Relaxed structures: P63/mmc K3P(0001) on Pmc21 AlInN2(010) [wurtzite (10-10)]

2 cells of K3P(0001) on 3 of AlInN2(010), with [11-20] along [001]; the film is strained by +0.9% and −4.9% in the plane and +1.1% along its normal. The learned potential PET-MAD placed the film on the substrate, for up to three pairs of terminations. DFT then relaxed up to 6 Å on each side of the interface, with the rest of the substrate held and the rest of the film rigid, and the same atoms of each slab alone.

The interface (24 Al, 24 In, 30 K, 48 N and 10 P atoms), relaxed in r2SCAN+rVV10:
136
Lattice="0 5.3682 0 -9.8641 0 0 0 0 60.48" pbc="T T F"
N -6.577 3.134 6.533
N -3.288 3.134 6.533
N 0 3.134 6.533
In -6.578 5.17 6.691
In -3.29 5.17 6.691
In -0.002 5.17 6.691
Al -8.22 2.661 7.316
Al -4.932 2.661 7.316
Al -1.644 2.661 7.316
N -8.222 0.783 7.555
N -4.934 0.783 7.555
N -1.646 0.783 7.555
N -8.221 3.475 9.081
N -4.933 3.475 9.081
N -1.645 3.475 9.081
Al -8.22 5.346 9.296
Al -4.932 5.346 9.296
Al -1.644 5.346 9.296
N -6.577 0.509 10.111
N -3.289 0.509 10.111
N -0.001 0.509 10.111
In -6.577 2.694 10.175
In -3.289 2.694 10.175
In -0.001 2.694 10.175
In -6.576 5.364 12.206
In -3.288 5.364 12.206
In 0 5.364 12.206
N -6.576 3.183 12.285
N -3.288 3.183 12.285
N 0 3.183 12.285
Al -8.22 2.673 13.149
Al -4.932 2.673 13.149
Al -1.644 2.673 13.149
N -8.22 0.796 13.301
N -4.932 0.796 13.301
N -1.644 0.796 13.301
N -8.22 3.481 14.845
N -4.932 3.481 14.845
N -1.644 3.481 14.845
Al -8.22 5.357 14.998
Al -4.932 5.357 14.998
Al -1.644 5.357 14.998
N -6.576 0.499 15.861
N -3.288 0.499 15.861
N 0 0.499 15.861
In -6.576 2.68 15.941
In -3.288 2.68 15.941
In 0 2.68 15.941
N -6.576 3.183 18.047
N -3.288 3.183 18.047
N 0 3.183 18.047
In -6.576 5.364 17.968
In -3.288 5.364 17.968
In 0 5.364 17.968
Al -8.22 2.673 18.911
Al -4.932 2.673 18.911
Al -1.644 2.673 18.911
N -8.22 0.796 19.064
N -4.932 0.796 19.064
N -1.644 0.796 19.064
N -8.22 3.481 20.607
N -4.932 3.481 20.607
N -1.644 3.481 20.607
Al -8.22 5.357 20.76
Al -4.932 5.357 20.76
Al -1.644 5.357 20.76
N -6.576 0.499 21.623
N -3.288 0.499 21.623
N 0 0.499 21.623
In -6.576 2.68 21.703
In -3.288 2.68 21.703
In 0 2.68 21.703
In -3.281 0.005 23.73
In -6.552 5.364 23.728
In -0.002 5.362 23.726
N -6.55 3.181 23.82
N -3.278 3.195 23.793
N -0.006 3.179 23.825
Al -8.207 2.663 24.619
Al -4.877 2.661 24.677
Al -1.682 2.661 24.678
N -8.211 0.79 24.806
N -4.925 0.786 24.821
N -1.631 0.785 24.816
N -8.203 3.45 26.379
N -4.851 3.46 26.393
N -1.704 3.455 26.404
Al -8.205 5.345 26.509
Al -1.697 5.347 26.542
Al -4.858 5.349 26.558
In -6.499 2.494 27.211
In -0.04 2.487 27.191
N -9.848 0.413 27.402
N -6.561 0.422 27.399
N -3.275 0.51 27.4
In -3.29 2.661 27.759
K -8.041 4.804 29.485
K -1.651 0.188 29.649
K -4.97 0.274 29.828
P -3.397 2.945 30.366
K -0.43 2.741 31.56
P -8.933 0.092 32.271
K -7.146 2.729 33.13
K -2.247 5.361 33.13
K -8.844 0.019 35.294
K -3.912 2.703 35.294
K -5.57 0.02 36.989
P -2.316 0.022 36.991
P -7.248 2.706 36.991
K -0.638 2.704 36.989
K -8.845 0.021 38.686
K -3.913 2.705 38.686
K -2.261 0.021 40.331
K -7.193 2.705 40.331
P -8.787 0.021 42.029
K -5.535 0.021 42.027
P -3.855 2.706 42.029
K -0.603 2.705 42.027
K -2.261 0.02 43.725
K -7.193 2.704 43.725
K -8.844 0.019 45.372
K -3.912 2.703 45.372
K -5.57 0.02 47.067
P -2.316 0.022 47.069
P -7.248 2.706 47.069
K -0.638 2.704 47.067
K -8.845 0.021 48.764
K -3.913 2.705 48.764
K -2.212 0.023 50.42
K -7.144 2.707 50.42
P -8.663 0.019 52.123
P -3.731 2.703 52.123
K -5.44 0.024 52.15
K -0.508 2.708 52.15
K -2.302 0.024 53.934
K -7.234 2.708 53.934

The strained slab of P63/mmc K3P(0001) alone (30 K and 10 P atoms), relaxed in r2SCAN+rVV10:
40
Lattice="0 5.3682 0 -9.8641 0 0 0 0 38.4" pbc="T T F"
K -7.883 2.705 7.282
K -1.833 0.003 7.555
K -5.351 0.031 8.54
P -8.638 0.022 9.108
P -3.604 2.713 9.249
K -0.426 2.706 9.836
K -6.776 2.72 10.705
K -2.441 0.03 10.881
K -8.72 0.029 12.513
K -3.788 2.713 12.513
K -5.447 0.031 14.208
P -2.192 0.032 14.209
P -7.125 2.716 14.209
K -0.515 2.715 14.208
K -8.722 0.031 15.904
K -3.789 2.715 15.904
K -2.138 0.031 17.55
K -7.07 2.715 17.55
P -8.664 0.032 19.247
K -5.412 0.031 19.246
P -3.732 2.716 19.247
K -0.48 2.715 19.246
K -2.138 0.031 20.944
K -7.07 2.715 20.944
K -8.72 0.029 22.591
K -3.788 2.713 22.591
K -5.447 0.031 24.286
P -2.192 0.032 24.288
P -7.125 2.716 24.288
K -0.515 2.715 24.286
K -8.722 0.031 25.983
K -3.789 2.715 25.983
K -2.088 0.034 27.639
K -7.02 2.718 27.639
P -8.54 0.03 29.341
P -3.608 2.714 29.341
K -5.317 0.034 29.369
K -0.385 2.719 29.369
K -2.179 0.035 31.152
K -7.111 2.719 31.152
